Relaxed surfaces of GeMo2W7 (P4/nmm)

Miller indices refer to the conventional cell with roughly a = 3.2 Å, c = 31.1 Å. A slab's termination, or an adsorbate's site, needn't be the most stable one. Unless it was free, the lattice is the bulk crystal's, which may come from another functional.

A (001) slab (2 Ge, 4 Mo and 14 W atoms), relaxed in r2SCAN:
20
Lattice="3.1815 0 0 0 3.1815 0 0 0 44.2071" pbc="T T F"
Ge 2.386 2.386 7.397
Mo 0.795 0.795 8.743
W 2.386 2.386 10.257
Mo 0.795 0.795 11.869
W 2.386 2.386 13.401
W 0.795 0.795 15.008
W 2.386 2.386 16.571
W 0.795 0.795 18.163
W 2.386 2.386 19.731
W 0.795 0.795 21.318
W 2.386 2.386 22.889
W 0.795 0.795 24.477
W 2.386 2.386 26.044
W 0.795 0.795 27.636
W 2.386 2.386 29.199
W 0.795 0.795 30.806
Mo 2.386 2.386 32.338
W 0.795 0.795 33.95
Mo 2.386 2.386 35.464
Ge 0.795 0.795 36.81

A (111) slab (10 Ge, 20 Mo and 70 W atoms), relaxed in r2SCAN:
100
Lattice="4.4993 0 0 2.2496 31.1314 0 0 0 25.8444" pbc="T T F"
Ge 4.499 1.435 6.631
Mo 2.25 2.3 7.445
W 4.499 3.801 7.667
Mo 2.25 5.312 7.752
W 4.499 6.848 7.913
W 2.25 8.406 8.005
W 4.499 9.947 8.127
W 2.25 11.514 8.227
W 4.499 13.072 8.351
W 2.25 14.638 8.468
W 4.499 16.203 8.586
W 2.25 17.778 8.711
W 4.499 19.34 8.82
W 2.25 20.922 8.956
W 4.499 22.462 9.071
W 2.25 24.051 9.229
Ge 2.25 29.854 9.223
Ge 2.25 0.461 9.331
Mo 4.499 25.566 9.297
W 2.25 27.108 9.443
Mo 4.499 28.599 9.525
Mo 4.499 1.919 9.597
W 2.25 3.47 9.76
Mo 4.499 5.076 9.929
W 2.25 6.608 10.044
W 4.499 8.204 10.165
W 2.25 9.761 10.279
W 4.499 11.341 10.389
W 2.25 12.9 10.506
W 4.499 14.472 10.623
W 2.25 16.037 10.742
W 4.499 17.609 10.86
W 2.25 19.172 10.977
W 4.499 20.75 11.103
W 2.25 22.315 11.23
W 4.499 23.908 11.359
Mo 2.25 25.462 11.484
W 4.499 27.043 11.59
Ge 4.499 0.333 11.714
Mo 2.25 28.611 11.709
Ge 4.499 29.962 11.719
Mo 2.25 1.652 11.863
W 4.499 3.24 11.99
Mo 2.25 4.845 12.132
W 4.499 6.406 12.263
W 2.25 8.009 12.389
W 4.499 9.576 12.512
W 2.25 11.159 12.629
W 4.499 12.721 12.746
W 2.25 14.297 12.863
W 4.499 15.859 12.981
W 2.25 17.435 13.098
W 4.499 18.997 13.215
W 2.25 20.58 13.333
W 4.499 22.147 13.456
W 2.25 23.75 13.582
Mo 4.499 25.311 13.712
W 2.25 26.916 13.855
Mo 4.499 28.505 13.981
Ge 2.25 0.194 14.125
Mo 4.499 1.545 14.135
Ge 2.25 29.823 14.13
W 2.25 3.113 14.255
Mo 4.499 4.694 14.36
W 2.25 6.248 14.486
W 4.499 7.841 14.614
W 2.25 9.406 14.742
W 4.499 10.984 14.867
W 2.25 12.547 14.984
W 4.499 14.119 15.103
W 2.25 15.684 15.221
W 4.499 17.256 15.338
W 2.25 18.815 15.456
W 4.499 20.395 15.566
W 2.25 21.952 15.68
W 4.499 23.548 15.8
Mo 2.25 25.08 15.916
W 4.499 26.686 16.084
Mo 2.25 28.237 16.248
Mo 2.25 1.557 16.319
W 4.499 3.048 16.401
Mo 2.25 4.59 16.547
Ge 4.499 29.695 16.514
Ge 4.499 0.302 16.621
W 4.499 6.105 16.615
W 2.25 7.694 16.773
W 4.499 9.234 16.888
W 2.25 10.816 17.024
W 4.499 12.378 17.133
W 2.25 13.953 17.258
W 4.499 15.518 17.377
W 2.25 17.084 17.493
W 4.499 18.642 17.618
W 2.25 20.209 17.718
W 4.499 21.75 17.839
W 2.25 23.308 17.931
Mo 4.499 24.844 18.092
W 2.25 26.355 18.178
Mo 4.499 27.856 18.399
Ge 2.25 28.721 19.214

A (110) slab (10 Ge, 20 Mo and 70 W atoms), relaxed in r2SCAN:
100
Lattice="4.4993 0 0 0 31.05 0 0 0 23.7386" pbc="T T F"
Ge 0 1.164 6.926
Ge 2.25 29.886 6.926
Mo 2.25 2.338 7.421
Mo 0 28.712 7.421
W 0 3.825 7.478
Mo 2.25 5.367 7.452
W 0 6.889 7.498
W 2.25 8.472 7.466
W 0 10.015 7.473
W 2.25 11.599 7.459
W 0 13.161 7.466
W 2.25 14.741 7.461
W 0 16.309 7.461
W 2.25 17.889 7.466
W 0 19.451 7.459
W 2.25 21.035 7.473
W 0 22.578 7.466
W 2.25 24.161 7.498
Mo 0 25.683 7.452
W 2.25 27.225 7.478
Ge 2.25 0.742 9.457
Ge 0 30.308 9.457
Mo 0 2.116 9.585
W 2.25 3.697 9.619
Mo 0 5.29 9.639
W 2.25 6.845 9.636
W 0 8.442 9.636
W 2.25 10.011 9.631
W 0 11.594 9.625
W 2.25 13.162 9.624
W 0 14.74 9.622
W 2.25 16.31 9.622
W 0 17.888 9.624
W 2.25 19.456 9.625
W 0 21.039 9.631
W 2.25 22.608 9.636
W 0 24.205 9.636
Mo 2.25 25.76 9.639
W 0 27.353 9.619
Mo 2.25 28.934 9.585
Ge 0 0.759 11.869
Mo 2.25 2.074 11.869
W 0 3.66 11.869
Mo 2.25 5.265 11.869
W 0 6.83 11.869
W 2.25 8.435 11.869
W 0 10.004 11.869
W 2.25 11.593 11.869
W 0 13.159 11.869
W 2.25 14.742 11.869
W 0 16.308 11.869
W 2.25 17.891 11.869
W 0 19.457 11.869
W 2.25 21.046 11.869
W 0 22.615 11.869
W 2.25 24.22 11.869
Mo 0 25.785 11.869
W 2.25 27.39 11.869
Mo 0 28.976 11.869
Ge 2.25 30.291 11.869
W 2.25 3.697 14.12
Mo 0 5.29 14.1
W 2.25 6.845 14.102
W 0 8.442 14.103
W 2.25 10.011 14.108
W 0 11.594 14.114
W 2.25 13.162 14.114
W 0 14.74 14.116
W 2.25 16.31 14.116
W 0 17.888 14.114
W 2.25 19.456 14.114
W 0 21.039 14.108
W 2.25 22.608 14.103
W 0 24.205 14.102
Mo 2.25 25.76 14.1
W 0 27.353 14.12
Mo 0 2.116 14.153
Mo 2.25 28.934 14.153
Ge 2.25 0.742 14.282
Ge 0 30.308 14.282
W 0 6.889 16.24
W 2.25 24.161 16.24
Mo 2.25 2.338 16.318
W 0 3.825 16.261
Mo 2.25 5.367 16.286
W 2.25 8.472 16.272
W 0 10.015 16.265
W 2.25 11.599 16.28
W 0 13.161 16.273
W 2.25 14.741 16.278
W 0 16.309 16.278
W 2.25 17.889 16.273
W 0 19.451 16.28
W 2.25 21.035 16.265
W 0 22.578 16.272
Mo 0 25.683 16.286
W 2.25 27.225 16.261
Mo 0 28.712 16.318
Ge 0 1.164 16.812
Ge 2.25 29.886 16.812

A (103) slab (8 Ge, 16 Mo and 56 W atoms), relaxed in r2SCAN:
80
Lattice="3.1815 0 0 0 32.4838 0 0 0 26.7814" pbc="T T F"
W 0.795 12.244 7.599
W 2.386 7.286 7.702
Ge 2.386 30.122 7.66
W 0.795 2.368 7.773
Mo 0.795 25.278 8.298
W 2.386 10.413 8.449
W 2.386 20.33 8.446
W 0.795 5.426 8.548
W 0.795 15.342 8.528
Mo 2.386 0.52 8.564
Mo 0.795 28.359 8.95
W 2.386 23.489 9.24
W 0.795 18.47 9.28
W 2.386 13.415 9.355
Mo 2.386 3.416 9.546
W 0.795 8.387 9.469
Ge 0.795 31.14 9.569
W 2.386 26.427 10.032
W 0.795 21.439 10.21
W 2.386 16.428 10.284
W 0.795 11.386 10.447
W 2.386 6.394 10.544
W 0.795 1.383 10.596
Ge 2.386 29.187 10.802
Mo 0.795 24.454 11.187
W 2.386 19.448 11.28
W 0.795 14.428 11.404
W 2.386 9.41 11.471
W 0.795 4.386 11.552
Mo 2.386 31.878 11.611
Mo 0.795 27.459 12.049
W 2.386 22.486 12.224
W 0.795 17.457 12.294
W 2.386 12.455 12.382
W 0.795 7.425 12.502
Mo 2.386 2.418 12.577
Ge 0.795 30.172 12.813
W 2.386 25.491 13.147
W 0.795 20.489 13.244
W 2.386 15.487 13.327
W 2.386 5.451 13.538
W 0.795 10.454 13.455
W 0.795 0.45 13.634
Ge 2.386 28.253 13.969
Mo 0.795 23.523 14.205
W 2.386 18.516 14.28
W 0.795 13.486 14.4
W 2.386 8.483 14.487
W 0.795 3.454 14.557
Mo 2.386 30.965 14.732
W 2.386 21.554 15.229
Mo 0.795 26.546 15.17
W 0.795 16.53 15.311
W 2.386 11.513 15.377
W 0.795 6.493 15.502
Mo 2.386 1.486 15.595
Ge 0.795 29.238 15.98
W 0.795 19.547 16.238
W 2.386 24.557 16.186
W 2.386 14.554 16.334
W 0.795 9.512 16.497
W 2.386 4.502 16.572
W 0.795 31.997 16.749
Mo 0.795 22.524 17.235
Ge 2.386 27.284 17.212
W 2.386 17.554 17.312
W 0.795 12.525 17.426
W 0.795 2.451 17.541
W 2.386 7.47 17.502
Mo 2.386 30.065 17.831
W 2.386 20.514 18.234
Mo 0.795 25.421 18.218
W 0.795 5.61 18.336
W 2.386 10.599 18.253
W 0.795 15.528 18.333
Mo 2.386 0.662 18.484
W 2.386 23.573 19.008
W 0.795 18.654 19.079
Ge 0.795 28.303 19.122
W 2.386 13.697 19.182

A (112) slab (10 Ge, 20 Mo and 70 W atoms), relaxed in r2SCAN with the first 44 atoms held:
100
Lattice="4.4993 0 0 0 31.3743 0 0 0 27.8713" pbc="T T F"
W 0 14.102 11.596
Ge 2.25 29.785 11.596
W 2.25 15.659 11.822
Ge 0 31.351 11.823
Mo 2.25 1.282 12.012
W 0 17.235 12.05
W 0 2.859 12.24
W 2.25 18.786 12.275
Mo 2.25 4.404 12.464
W 0 20.362 12.504
W 0 5.942 12.687
W 2.25 21.919 12.729
W 2.25 7.519 12.916
W 0 23.496 12.958
W 0 9.077 13.141
Mo 2.25 25.034 13.181
W 2.25 10.652 13.37
W 0 26.58 13.405
W 0 12.204 13.595
Mo 2.25 28.157 13.633
W 2.25 13.78 13.823
Ge 0 29.462 13.822
W 0 15.337 14.048
Ge 2.25 31.028 14.049
Mo 0 0.959 14.238
W 2.25 16.912 14.277
W 2.25 2.536 14.467
W 0 18.464 14.502
Mo 0 4.082 14.691
W 2.25 20.039 14.73
W 2.25 5.62 14.914
W 0 21.597 14.956
W 0 7.197 15.142
W 2.25 23.174 15.184
W 2.25 8.754 15.368
Mo 0 24.712 15.407
W 0 10.33 15.596
W 2.25 26.257 15.631
W 2.25 11.881 15.821
Mo 0 27.834 15.859
W 0 13.457 16.049
Ge 2.25 29.139 16.049
W 2.25 15.014 16.275
Ge 0 30.706 16.276
Ge 0 1.497 6.667
Mo 2.25 2.276 7.581
W 0 3.732 7.936
Mo 2.25 5.239 8.094
W 0 6.737 8.359
W 2.25 8.268 8.568
W 0 9.786 8.794
W 2.25 11.333 9.005
W 0 12.877 9.234
Ge 2.25 0.442 9.411
W 2.25 14.432 9.461
W 0 15.984 9.689
Mo 0 1.732 9.755
W 2.25 17.551 9.921
W 2.25 3.225 9.992
W 0 19.102 10.134
Mo 0 4.822 10.272
W 2.25 20.675 10.376
W 2.25 6.318 10.483
W 0 22.205 10.585
W 0 7.905 10.712
W 2.25 23.79 10.85
W 2.25 9.436 10.934
Mo 0 25.309 11.016
W 0 11.005 11.153
W 2.25 26.868 11.285
W 2.25 12.549 11.376
Mo 0 28.365 11.52
Mo 2.25 0.751 16.351
W 0 16.567 16.496
W 0 2.248 16.587
W 2.25 18.111 16.718
Mo 2.25 3.807 16.855
W 0 19.68 16.937
W 0 5.326 17.021
W 2.25 21.211 17.159
W 2.25 6.911 17.287
W 0 22.798 17.388
W 0 8.441 17.495
Mo 2.25 24.294 17.599
W 2.25 10.014 17.737
W 0 25.891 17.879
W 0 11.565 17.95
Mo 2.25 27.384 18.116
W 2.25 13.132 18.183
W 0 14.684 18.41
Ge 0 28.674 18.46
W 2.25 16.239 18.637
W 0 17.783 18.866
W 2.25 19.33 19.077
W 0 20.848 19.303
W 2.25 22.379 19.512
Mo 0 23.877 19.777
W 2.25 25.384 19.935
Mo 0 26.84 20.29
Ge 2.25 27.619 21.204

A (112) slab (10 Ge, 20 Mo and 70 W atoms), relaxed in r2SCAN:
100
Lattice="4.4993 0 0 0 31.3743 0 0 0 25.6463" pbc="T T F"
Ge 2.25 1.048 6.659
Mo 0 1.856 7.53
W 0 16.185 7.606
W 2.25 17.646 7.786
W 2.25 3.338 7.852
Mo 0 4.838 8.039
W 0 19.193 7.988
W 2.25 20.705 8.212
W 2.25 6.361 8.313
W 0 22.223 8.433
W 0 7.919 8.523
W 2.25 23.768 8.696
W 2.25 9.455 8.761
Mo 0 25.275 8.88
W 0 11.028 8.986
W 2.25 26.795 9.122
Ge 2.25 29.553 9.083
W 2.25 12.572 9.209
Mo 0 28.284 9.302
Ge 0 31.269 9.29
W 0 14.133 9.385
W 2.25 15.645 9.546
Mo 2.25 1.328 9.655
W 0 2.864 9.919
W 0 17.25 9.865
W 2.25 18.795 10.105
Mo 2.25 4.456 10.197
W 0 5.976 10.418
W 0 20.376 10.357
W 2.25 21.915 10.589
W 2.25 7.561 10.656
W 0 23.5 10.828
W 0 9.101 10.882
W 2.25 10.671 11.11
Mo 2.25 25.029 11.055
W 0 12.209 11.349
W 0 26.601 11.264
Mo 2.25 28.151 11.48
W 2.25 13.762 11.579
Ge 0 29.492 11.579
Ge 2.25 30.982 11.669
W 0 15.314 11.813
Mo 0 0.91 11.903
W 2.25 2.482 12.13
W 2.25 16.881 12.06
W 0 18.447 12.33
Mo 0 4.071 12.379
W 2.25 5.621 12.614
W 2.25 20.021 12.565
W 0 21.585 12.794
W 0 7.209 12.852
W 2.25 23.173 13.032
W 2.25 8.773 13.081
W 0 10.346 13.316
Mo 0 24.722 13.268
W 2.25 26.311 13.516
W 2.25 11.913 13.586
Mo 0 27.884 13.744
W 0 13.479 13.833
Ge 2.25 29.186 13.977
W 2.25 15.032 14.067
Ge 0 30.676 14.067
Mo 2.25 0.643 14.166
W 0 16.585 14.297
W 0 2.192 14.383
W 2.25 18.123 14.536
Mo 2.25 3.764 14.592
W 0 5.293 14.818
W 0 19.692 14.764
W 2.25 21.232 14.991
W 2.25 6.878 15.058
W 0 22.817 15.228
W 0 8.417 15.29
Mo 2.25 24.338 15.449
W 2.25 9.999 15.541
W 0 25.929 15.727
W 0 11.544 15.782
Mo 2.25 27.465 15.991
W 2.25 13.149 16.1
Mo 0 0.51 16.345
W 0 14.661 16.261
W 2.25 16.222 16.437
Ge 0 28.898 16.356
W 2.25 1.998 16.524
Ge 2.25 30.615 16.563
W 0 17.766 16.66
Mo 0 3.518 16.766
W 2.25 5.025 16.95
W 2.25 19.338 16.885
W 0 20.875 17.123
W 0 6.571 17.213
W 2.25 22.432 17.334
W 2.25 8.088 17.435
Mo 0 23.956 17.607
W 0 9.6 17.658
W 2.25 25.455 17.794
W 2.25 11.147 17.86
W 0 12.609 18.04
Mo 0 26.937 18.117
Ge 2.25 27.746 18.987

A (113) slab (10 Ge, 20 Mo and 70 W atoms), relaxed in r2SCAN with the first 60 atoms held:
100
Lattice="4.4993 0 0 2.2496 31.775 0 0 0 29.792" pbc="T T F"
W 2.25 20.344 11.676
Ge 2.25 31.354 11.767
W 4.499 10.598 11.859
Mo 2.25 0.868 12.047
W 4.499 21.882 12.01
W 2.25 12.13 12.192
W 2.25 23.439 12.348
W 4.499 2.424 12.385
W 4.499 13.685 12.531
Mo 2.25 3.95 12.717
Mo 4.499 24.958 12.679
W 2.25 15.223 12.865
W 4.499 5.469 13.047
W 2.25 26.484 13.01
W 4.499 16.778 13.203
Mo 4.499 28.04 13.349
W 2.25 7.026 13.385
W 2.25 18.31 13.536
Ge 2.25 29.329 13.629
W 4.499 8.564 13.72
W 4.499 19.866 13.874
Ge 4.499 30.876 13.965
W 2.25 10.12 14.058
Mo 4.499 0.39 14.245
W 2.25 21.404 14.208
W 4.499 11.652 14.391
W 4.499 22.961 14.547
W 2.25 1.947 14.583
W 2.25 13.208 14.729
Mo 4.499 3.473 14.915
Mo 2.25 24.48 14.877
W 4.499 14.745 15.063
W 2.25 4.991 15.245
W 4.499 26.006 15.209
W 2.25 16.301 15.401
Mo 2.25 27.563 15.547
W 4.499 6.548 15.584
W 4.499 17.833 15.734
Ge 4.499 28.851 15.827
W 2.25 8.086 15.918
W 2.25 19.388 16.072
Ge 2.25 30.398 16.163
W 4.499 9.642 16.256
W 4.499 20.926 16.407
Mo 4.499 31.687 16.443
W 2.25 11.174 16.589
W 2.25 22.483 16.745
W 4.499 1.469 16.782
W 4.499 12.73 16.927
Mo 2.25 2.995 17.113
Mo 4.499 24.002 17.075
W 2.25 14.267 17.261
W 4.499 4.513 17.444
W 2.25 25.528 17.407
W 4.499 15.823 17.599
Mo 4.499 27.085 17.745
W 2.25 6.071 17.782
W 2.25 17.355 17.932
Ge 2.25 28.374 18.025
W 4.499 7.608 18.116
Ge 4.499 1.464 6.691
Mo 2.25 2.168 7.665
W 4.499 3.576 8.157
Mo 2.25 5.069 8.425
W 4.499 6.552 8.786
W 2.25 8.069 9.095
Ge 2.25 0.284 9.393
W 4.499 9.569 9.424
W 2.25 11.097 9.745
Mo 4.499 1.49 9.814
W 4.499 12.623 10.089
W 2.25 2.972 10.162
W 2.25 14.159 10.426
Mo 4.499 4.521 10.567
W 4.499 15.702 10.761
W 2.25 6.004 10.878
W 2.25 17.253 11.099
W 4.499 7.56 11.212
W 4.499 18.789 11.418
W 2.25 9.069 11.538
W 4.499 18.883 18.254
W 2.25 9.163 18.374
W 2.25 20.392 18.58
W 4.499 10.699 18.693
W 4.499 21.948 18.914
W 2.25 12.251 19.031
Mo 2.25 23.432 19.225
W 4.499 13.794 19.366
W 4.499 24.981 19.63
W 2.25 15.329 19.703
W 4.499 16.855 20.047
Mo 2.25 26.463 19.977
W 2.25 18.384 20.368
Ge 4.499 27.668 20.399
W 4.499 19.883 20.696
W 2.25 21.4 21.006
Mo 4.499 22.883 21.367
W 2.25 24.376 21.635
Mo 4.499 25.785 22.127
Ge 2.25 26.489 23.101

A (102) slab (8 Ge, 16 Mo and 56 W atoms), relaxed in r2SCAN:
80
Lattice="3.1815 0 0 0 31.6953 0 0 0 27.2782" pbc="T T F"
W 0.795 3.486 7.527
W 0.795 19.551 7.718
Ge 2.386 30.523 7.858
W 0.795 6.478 8.152
W 2.386 14.579 8.257
W 0.795 22.554 8.308
Mo 2.386 1.717 8.465
W 2.386 17.77 8.732
W 0.795 9.637 8.8
Mo 0.795 25.739 8.914
Mo 2.386 4.707 9.203
W 0.795 12.799 9.262
Mo 0.795 28.861 9.274
W 2.386 20.822 9.396
Ge 0.795 31.677 9.684
W 2.386 7.784 9.814
W 0.795 15.849 9.91
W 2.386 23.936 9.968
W 0.795 2.771 10.432
W 2.386 10.87 10.459
W 2.386 26.999 10.525
W 0.795 18.92 10.63
W 0.795 5.856 11.129
Ge 2.386 29.828 11.059
W 2.386 13.955 11.169
W 0.795 22.038 11.298
Mo 2.386 0.891 11.633
W 0.795 8.985 11.745
W 2.386 17.046 11.83
Mo 0.795 25.149 11.894
Mo 2.386 3.991 12.292
W 0.795 12.083 12.362
W 2.386 20.168 12.471
Mo 0.795 28.227 12.457
W 2.386 7.11 12.916
W 0.795 15.18 13.023
Ge 0.795 30.996 12.978
W 2.386 23.307 13.085
W 0.795 2.122 13.559
W 2.386 10.22 13.577
W 0.795 18.282 13.701
W 2.386 26.379 13.719
W 0.795 5.195 14.194
W 2.386 13.322 14.255
Ge 2.386 29.201 14.3
W 0.795 21.392 14.362
Mo 2.386 0.274 14.822
W 0.795 8.334 14.807
W 2.386 16.419 14.916
Mo 0.795 24.511 14.986
Mo 2.386 3.353 15.384
W 0.795 11.456 15.448
W 2.386 19.517 15.533
Mo 0.795 27.611 15.646
W 2.386 6.464 15.98
W 0.795 14.547 16.109
W 2.386 22.645 16.149
Ge 0.795 30.369 16.22
W 2.386 9.582 16.648
W 0.795 1.503 16.753
W 0.795 17.632 16.819
W 2.386 25.731 16.846
W 0.795 4.566 17.31
W 2.386 12.653 17.368
W 0.795 20.717 17.465
Ge 2.386 28.52 17.595
W 0.795 7.68 17.882
W 2.386 15.703 18.016
Mo 2.386 31.336 18.005
Mo 0.795 23.795 18.075
Mo 2.386 2.763 18.364
W 0.795 10.731 18.546
W 2.386 18.865 18.478
Mo 0.795 26.785 18.814
W 2.386 5.948 18.971
W 0.795 13.923 19.021
W 2.386 22.024 19.126
Ge 0.795 29.674 19.42
W 2.386 8.951 19.56
W 2.386 25.016 19.752

A (102) slab (8 Ge, 16 Mo and 56 W atoms), relaxed in r2SCAN:
80
Lattice="3.1815 0 0 0 31.6953 0 0 0 26.6512" pbc="T T F"
Mo 2.386 4.591 7.557
W 0.795 12.636 7.625
Mo 0.795 28.531 7.565
Ge 0.795 0.211 7.679
W 2.386 20.724 7.68
W 2.386 7.75 8.215
W 0.795 15.816 8.25
W 2.386 23.939 8.329
W 0.795 2.858 8.571
W 2.386 10.892 8.649
W 0.795 18.967 8.697
W 2.386 26.945 8.665
Ge 2.386 29.951 9.016
W 0.795 5.888 9.216
W 2.386 13.971 9.262
W 0.795 22.039 9.313
Mo 2.386 0.957 9.773
W 0.795 8.969 9.867
W 2.386 17.056 9.9
Mo 0.795 25.102 9.98
Mo 2.386 3.996 10.479
W 0.795 12.06 10.541
Mo 0.795 28.236 10.53
W 2.386 20.153 10.594
Ge 0.795 30.991 11.035
W 2.386 7.097 11.16
W 0.795 15.178 11.207
W 2.386 23.283 11.264
W 0.795 2.115 11.685
W 2.386 10.199 11.762
W 0.795 18.28 11.8
W 2.386 26.372 11.819
W 0.795 5.208 12.321
W 2.386 13.316 12.37
W 0.795 21.402 12.422
Ge 2.386 29.193 12.368
Mo 2.386 0.262 12.939
W 0.795 8.328 12.976
W 2.386 16.425 13.018
Mo 0.795 24.512 13.088
Mo 2.386 3.351 13.563
W 0.795 11.438 13.633
W 2.386 19.535 13.675
Mo 0.795 27.601 13.712
W 2.386 6.461 14.23
W 0.795 14.547 14.281
W 2.386 22.655 14.33
Ge 0.795 30.365 14.283
W 0.795 1.491 14.833
W 2.386 9.583 14.851
W 0.795 17.664 14.889
W 2.386 25.748 14.966
W 0.795 4.58 15.387
W 2.386 12.685 15.444
W 0.795 20.766 15.491
Ge 2.386 28.567 15.616
W 0.795 7.71 16.057
W 2.386 15.803 16.111
Mo 2.386 31.323 16.121
Mo 0.795 23.867 16.172
Mo 2.386 2.761 16.671
W 0.795 10.808 16.751
W 2.386 18.895 16.784
Mo 0.795 26.906 16.878
W 2.386 5.825 17.338
W 0.795 13.892 17.39
W 2.386 21.975 17.435
Ge 0.795 29.608 17.635
W 0.795 0.918 17.986
W 2.386 8.896 17.954
W 0.795 16.971 18.002
W 2.386 25.005 18.08
W 0.795 3.925 18.322
W 2.386 12.047 18.401
W 0.795 20.113 18.436
W 0.795 7.139 18.972
W 2.386 15.227 19.026
Ge 2.386 27.652 18.972
Mo 0.795 23.272 19.095
Mo 2.386 31.028 19.086

A (1 0 10) slab (10 Ge, 20 Mo and 70 W atoms), relaxed in r2SCAN with the first 20 atoms held:
100
Lattice="3.1815 0 0 0 44.4554 0 0 0 23.941" pbc="T T F"
Mo 2.386 39.668 11.814
W 0.795 41.919 11.843
Mo 2.386 44.148 11.85
W 0.795 1.917 11.851
W 2.386 4.168 11.88
W 0.795 6.406 11.895
W 2.386 8.656 11.924
W 0.795 10.89 11.935
W 2.386 13.14 11.963
W 0.795 15.377 11.978
W 2.386 17.628 12.006
W 0.795 19.861 12.017
W 2.386 22.112 12.046
Ge 2.386 35.364 11.96
Ge 0.795 37.608 11.981
W 0.795 24.349 12.061
W 2.386 26.601 12.09
Mo 0.795 28.825 12.091
W 2.386 31.054 12.098
Mo 0.795 33.305 12.127
Ge 0.795 42.369 7.344
Mo 2.386 0.005 7.445
W 0.795 2.082 7.477
Mo 2.386 4.274 7.478
W 0.795 6.493 7.52
W 2.386 8.712 7.52
W 0.795 10.944 7.548
Ge 2.386 39.923 7.478
W 2.386 13.191 7.562
W 0.795 15.422 7.583
W 2.386 17.665 7.611
W 0.795 19.909 7.625
W 2.386 22.15 7.65
W 0.795 24.389 7.669
W 2.386 26.644 7.698
W 0.795 28.868 7.697
Mo 0.795 33.358 7.685
W 2.386 31.12 7.763
W 2.386 35.597 7.755
Mo 0.795 37.779 7.756
Mo 2.386 41.969 9.513
W 0.795 4.216 9.645
W 0.795 44.212 9.554
Mo 2.386 2.018 9.65
W 2.386 6.456 9.667
W 0.795 8.687 9.683
W 2.386 10.927 9.699
W 0.795 13.161 9.718
W 2.386 15.404 9.74
Ge 0.795 39.93 9.702
W 0.795 17.644 9.76
W 2.386 19.889 9.779
W 0.795 22.128 9.801
W 2.386 24.376 9.822
W 0.795 26.615 9.84
Ge 2.386 37.683 9.751
W 2.386 28.87 9.864
Mo 0.795 31.096 9.875
W 2.386 33.322 9.852
Mo 0.795 35.566 9.902
Mo 2.386 37.406 14.039
W 2.386 1.902 14.101
W 0.795 4.142 14.119
W 2.386 6.39 14.14
W 0.795 39.651 14.089
Mo 2.386 41.877 14.066
W 0.795 44.103 14.077
W 0.795 8.628 14.162
W 2.386 10.874 14.181
W 0.795 13.113 14.201
W 2.386 15.357 14.224
W 0.795 17.59 14.242
Ge 2.386 33.042 14.239
Ge 0.795 35.29 14.19
W 2.386 19.831 14.258
W 0.795 22.062 14.274
W 2.386 24.301 14.296
Mo 0.795 26.5 14.291
W 2.386 28.761 14.387
Mo 0.795 31.003 14.428
W 0.795 1.874 16.243
Mo 2.386 35.194 16.185
W 0.795 37.376 16.186
W 0.795 41.853 16.178
W 2.386 44.105 16.244
W 2.386 4.129 16.272
W 0.795 6.368 16.291
W 2.386 8.609 16.316
W 0.795 10.853 16.33
Mo 2.386 39.614 16.256
W 2.386 13.095 16.358
W 0.795 15.327 16.379
W 2.386 17.573 16.393
W 0.795 19.805 16.421
W 2.386 22.025 16.421
Mo 0.795 24.243 16.463
W 2.386 26.435 16.464
Mo 0.795 28.513 16.496
Ge 0.795 33.05 16.463
Ge 2.386 30.604 16.597

A (101) slab (8 Ge, 16 Mo and 56 W atoms), relaxed in r2SCAN:
80
Lattice="3.1815 0 0 0 31.2126 0 0 0 27.2671" pbc="T T F"
W 2.386 8.052 7.62
Ge 0.795 0.571 7.792
Mo 0.795 25.546 7.771
W 2.386 11.219 7.929
Mo 0.795 28.526 7.936
W 2.386 14.386 8.225
W 2.386 17.534 8.533
W 0.795 3.222 8.637
W 0.795 6.413 8.816
W 2.386 20.757 8.86
W 2.386 23.95 9.025
W 0.795 9.525 9.14
W 2.386 27.015 9.283
Ge 2.386 30.002 9.319
W 0.795 12.672 9.446
Mo 2.386 1.543 9.816
W 0.795 15.826 9.752
W 0.795 18.991 10.049
Mo 2.386 4.628 10.176
W 0.795 22.137 10.387
W 2.386 7.754 10.581
Mo 0.795 25.277 10.76
W 2.386 10.918 10.941
Mo 0.795 28.439 11.016
W 2.386 14.08 11.235
Ge 0.795 31.204 11.245
W 2.386 17.249 11.54
W 0.795 2.896 11.656
W 2.386 20.421 11.857
W 0.795 5.997 11.972
W 2.386 23.574 12.167
W 0.795 9.173 12.291
W 2.386 26.712 12.453
W 0.795 12.341 12.602
Ge 2.386 29.562 12.737
W 0.795 15.506 12.904
Mo 2.386 1.162 13.023
W 0.795 18.67 13.211
Mo 2.386 4.288 13.361
W 0.795 21.83 13.559
W 2.386 7.437 13.708
Mo 0.795 24.979 13.906
W 2.386 10.596 14.056
Mo 0.795 28.105 14.244
W 2.386 13.76 14.363
Ge 0.795 30.917 14.53
W 2.386 16.926 14.665
W 0.795 2.555 14.814
W 2.386 20.093 14.976
W 0.795 5.693 15.1
W 2.386 23.27 15.295
W 0.795 8.846 15.41
W 2.386 26.371 15.611
W 0.795 12.018 15.727
W 0.795 15.187 16.032
Ge 2.386 29.275 16.022
Mo 2.386 0.828 16.251
W 0.795 18.349 16.326
Mo 2.386 3.99 16.507
W 0.795 21.513 16.686
W 2.386 7.13 16.88
Mo 0.795 24.639 17.091
W 2.386 10.276 17.218
W 2.386 13.441 17.515
Mo 0.795 27.723 17.451
W 2.386 16.595 17.821
Ge 0.795 30.478 17.948
W 0.795 2.252 17.984
W 2.386 19.742 18.127
W 0.795 5.317 18.242
W 0.795 8.51 18.407
W 2.386 22.854 18.451
W 2.386 26.045 18.63
W 0.795 11.733 18.734
W 0.795 14.881 19.042
Mo 2.386 0.741 19.331
W 0.795 18.048 19.338
Mo 2.386 3.721 19.496
Ge 2.386 28.695 19.475
W 0.795 21.215 19.647
